Relaxed surfaces of NiAs (P63/mmc)

Miller indices refer to the conventional cell with roughly a = 3.6 Å, c = 5.0 Å. A slab's termination, or an adsorbate's site, needn't be the most stable one. Unless it was free, the lattice is the bulk crystal's, which may come from another functional.

A (10-10) slab with H2O added as an adsorbate (24 As, 2 H, 24 Ni and 1 O atoms), relaxed in RPBE with the first 28 atoms held:
51
Lattice="5.0883 7.3511 0 -5.0883 7.3511 0 0 0 22.4683" pbc="T T F"
As -1.585 3.682 5.895
As -0.966 7.358 5.895
As 4.122 7.358 5.895
As -1.585 11.033 5.895
Ni -0.052 2.142 6.978
Ni -0.052 5.223 6.978
Ni -2.499 5.817 6.978
Ni 2.589 5.817 6.978
Ni -2.499 8.898 6.978
Ni 2.589 8.898 6.978
Ni -0.052 9.493 6.978
Ni -0.052 12.574 6.978
As 1.569 3.682 7.759
As -4.12 7.358 7.759
As 0.969 7.358 7.759
As 1.569 11.033 7.759
As -1.275 1.845 9.029
As -1.275 5.52 9.029
As 3.813 5.52 9.029
As -1.275 9.196 9.029
Ni 0.06 3.682 9.832
Ni -2.611 7.358 9.832
Ni 2.478 7.358 9.832
Ni 0.06 11.033 9.832
Ni -2.484 3.682 10.12
Ni -0.067 7.358 10.12
Ni 5.022 7.358 10.12
Ni -2.484 11.033 10.12
As 1.269 1.844 10.919
As -3.819 5.52 10.92
As 1.269 5.521 10.92
As 1.268 9.196 10.92
As -0.973 3.682 12.193
As -1.576 7.355 12.193
As 3.512 7.359 12.192
As -0.973 11.033 12.192
Ni 0.044 1.549 12.971
Ni -2.595 5.221 12.972
Ni 2.495 5.229 12.97
Ni 0.044 5.815 12.973
Ni 0.046 8.898 12.972
Ni -2.592 9.485 12.969
Ni 2.494 9.493 12.969
Ni 0.045 13.167 12.97
As 0.971 3.681 14.056
As -3.512 7.356 14.059
As 1.579 7.359 14.06
As 0.958 11.032 14.06
H -0.976 2.978 16.554
O -1.635 2.754 17.233
H -1.374 3.294 17.995

A (10-10) slab with NH3 added as an adsorbate (24 As, 3 H, 1 N and 24 Ni atoms), relaxed in RPBE with the first 28 atoms held:
52
Lattice="5.0883 7.3511 0 -5.0883 7.3511 0 0 0 22.4683" pbc="T T F"
As -1.585 3.682 5.895
As -0.966 7.358 5.895
As 4.122 7.358 5.895
As -1.585 11.033 5.895
Ni -0.052 2.142 6.978
Ni -0.052 5.223 6.978
Ni -2.499 5.817 6.978
Ni 2.589 5.817 6.978
Ni -2.499 8.898 6.978
Ni 2.589 8.898 6.978
Ni -0.052 9.493 6.978
Ni -0.052 12.574 6.978
As 1.569 3.682 7.759
As -4.12 7.358 7.759
As 0.969 7.358 7.759
As 1.569 11.033 7.759
As -1.275 1.845 9.029
As -1.275 5.52 9.029
As 3.813 5.52 9.029
As -1.275 9.196 9.029
Ni 0.06 3.682 9.832
Ni -2.611 7.358 9.832
Ni 2.478 7.358 9.832
Ni 0.06 11.033 9.832
Ni -2.484 3.682 10.12
Ni -0.067 7.358 10.12
Ni 5.022 7.358 10.12
Ni -2.484 11.033 10.12
As 1.272 5.515 10.912
As 1.317 9.176 10.905
As 1.231 12.851 10.937
As -3.792 9.223 11.034
As -1.692 7.427 12.16
As -1.093 10.853 12.163
As -1.252 3.768 12.257
As 3.755 7.266 12.282
Ni -0.02 5.887 12.896
Ni 0.046 8.779 12.861
Ni -0.025 1.831 13.015
Ni 2.443 5.184 12.977
Ni 2.497 9.223 13.001
Ni -0.043 12.748 13.013
Ni -2.678 5.513 13.066
Ni -2.632 9.435 13.299
As 1.211 10.935 14.03
As 0.8 3.854 14.053
As -4.108 7.273 14.082
As 1.565 7.26 14.059
N -1.933 9.412 15.321
H -1.464 8.528 15.534
H -1.248 10.159 15.471
H -2.688 9.532 16.002

A (10-10) slab with NH3 added as an adsorbate (24 As, 3 H, 1 N and 24 Ni atoms), relaxed in RPBE with the first 28 atoms held:
52
Lattice="5.0883 7.3511 0 -5.0883 7.3511 0 0 0 22.4683" pbc="T T F"
As -1.585 3.682 5.895
As -0.966 7.358 5.895
As 4.122 7.358 5.895
As -1.585 11.033 5.895
Ni -0.052 2.142 6.978
Ni -0.052 5.223 6.978
Ni -2.499 5.817 6.978
Ni 2.589 5.817 6.978
Ni -2.499 8.898 6.978
Ni 2.589 8.898 6.978
Ni -0.052 9.493 6.978
Ni -0.052 12.574 6.978
As 1.569 3.682 7.759
As -4.12 7.358 7.759
As 0.969 7.358 7.759
As 1.569 11.033 7.759
As -1.275 1.845 9.029
As -1.275 5.52 9.029
As 3.813 5.52 9.029
As -1.275 9.196 9.029
Ni 0.06 3.682 9.832
Ni -2.611 7.358 9.832
Ni 2.478 7.358 9.832
Ni 0.06 11.033 9.832
Ni -2.484 3.682 10.12
Ni -0.067 7.358 10.12
Ni 5.022 7.358 10.12
Ni -2.484 11.033 10.12
As 1.269 1.845 10.919
As -3.82 5.519 10.919
As 1.271 5.521 10.92
As 1.27 9.195 10.921
As -0.976 3.684 12.192
As -1.577 7.359 12.193
As 3.507 7.36 12.189
As -0.977 11.034 12.193
Ni 0.04 1.554 12.967
Ni -2.595 5.227 12.973
Ni 2.49 5.225 12.975
Ni 0.042 5.817 12.968
Ni 0.043 8.9 12.971
Ni -2.595 9.489 12.973
Ni 2.49 9.496 12.973
Ni 0.04 13.165 12.967
As 0.961 3.682 14.058
As -3.524 7.358 14.057
As 1.573 7.358 14.068
As 0.959 11.036 14.059
H -1.147 7.288 16.61
N -0.228 7.112 17.022
H -0.26 6.162 17.398
H -0.145 7.738 17.825

A (10-10) slab (24 As and 24 Ni atoms), relaxed in RPBE with the first 28 atoms held:
48
Lattice="5.0883 7.3511 0 -5.0883 7.3511 0 0 0 22.4683" pbc="T T F"
As -1.585 3.682 5.895
As -0.966 7.358 5.895
As 4.122 7.358 5.895
As -1.585 11.033 5.895
Ni -0.052 2.142 6.978
Ni -0.052 5.223 6.978
Ni -2.499 5.817 6.978
Ni 2.589 5.817 6.978
Ni -2.499 8.898 6.978
Ni 2.589 8.898 6.978
Ni -0.052 9.493 6.978
Ni -0.052 12.574 6.978
As 1.569 3.682 7.759
As -4.12 7.358 7.759
As 0.969 7.358 7.759
As 1.569 11.033 7.759
As -1.275 1.845 9.029
As -1.275 5.52 9.029
As 3.813 5.52 9.029
As -1.275 9.196 9.029
Ni 0.06 3.682 9.832
Ni -2.611 7.358 9.832
Ni 2.478 7.358 9.832
Ni 0.06 11.033 9.832
Ni -2.484 3.682 10.12
Ni -0.067 7.358 10.12
Ni 5.022 7.358 10.12
Ni -2.484 11.033 10.12
As 1.238 1.863 10.931
As -3.819 5.52 10.934
As 1.27 5.521 10.928
As 1.299 9.178 10.929
As -1.603 7.437 12.187
As -0.95 10.955 12.185
As -1.156 3.754 12.254
As 3.704 7.294 12.258
Ni 0.024 1.776 12.997
Ni 2.503 5.188 12.964
Ni -2.595 5.463 13.024
Ni 0.038 5.863 12.964
Ni 0.062 8.862 12.981
Ni 2.517 9.278 12.99
Ni -2.609 9.53 12.98
Ni 0.045 12.925 13.024
As -3.747 7.414 14.049
As 1.183 10.973 14.049
As 0.928 3.771 14.07
As 1.617 7.278 14.069
